Relaxed point defects in ThNZnAs (R-3m)

Each is one defect in a periodic cell, named by the atoms that it adds and removes. Nearby atoms may have rearranged, and its site needn't be the most stable one. Unless it was free, the lattice is the bulk crystal's, which may come from another functional.

One N vacancy (As16N15Th16Zn16, net moment 1 μB), relaxed in r2SCAN:
63
Lattice="10.166 -3.5216 0 2.0332 10.5649 0 -16.2657 11.7387 10.7041" pbc="T T T"
N 2.039 1.173 0.898
N 6.171 1.221 0.853
N -0.025 4.684 0.873
N 4.082 4.684 0.897
N 8.105 4.656 0.865
N 2.039 8.227 0.89
N 6.107 8.22 0.9
N 10.161 8.229 0.898
Th 0 2.345 1.448
Th 4.072 2.353 1.448
Th 2.023 5.878 1.441
Th 6.095 5.868 1.446
Th 0.004 9.379 1.442
Th 4.072 9.394 1.449
Th 6.111 -1.17 1.45
Th 8.16 2.358 1.537
As 2.039 3.519 3.643
As -4.063 7.039 3.649
As 0.011 7.049 3.645
As -2.021 10.568 3.643
As 6.106 10.568 3.647
As -2.027 3.522 3.662
As 4.067 7.041 3.652
As 2.037 10.563 3.658
Zn -4.065 4.691 4.434
Zn 0.013 4.698 4.426
Zn 4.064 4.697 4.424
Zn -2.033 8.221 4.417
Zn 2.046 8.223 4.445
Zn -4.06 11.737 4.414
Zn 0.011 11.733 4.441
Zn 4.071 11.739 4.444
Zn -8.133 7.036 6.274
Zn -4.076 7.037 6.271
Zn 0.013 7.059 6.271
Zn -6.102 10.565 6.28
Zn -2.016 10.573 6.269
Zn -8.131 14.09 6.296
Zn -4.073 14.087 6.274
Zn 0 14.087 6.289
As -10.162 8.231 7.032
As -6.105 8.213 7.045
As -2.038 8.215 7.018
As -4.057 11.735 7.032
As -2.041 15.259 7.049
As 0.017 11.737 7.073
As -8.128 11.756 7.066
As -6.108 15.256 7.06
Th -10.262 12.847 9.237
Th -6.009 12.893 9.249
Th -8.095 16.535 9.245
Th -8.127 9.427 9.254
Th -4.07 9.374 9.253
Th -12.174 16.422 9.251
Th -4.098 16.415 9.261
Th -10.184 19.958 9.255
N -14.242 10.555 9.802
N -10.187 10.575 9.808
N -6.074 10.564 9.801
N -4.02 14.048 9.808
N -12.201 14.066 9.804
N -10.152 17.626 9.8
N -6.115 17.667 9.808
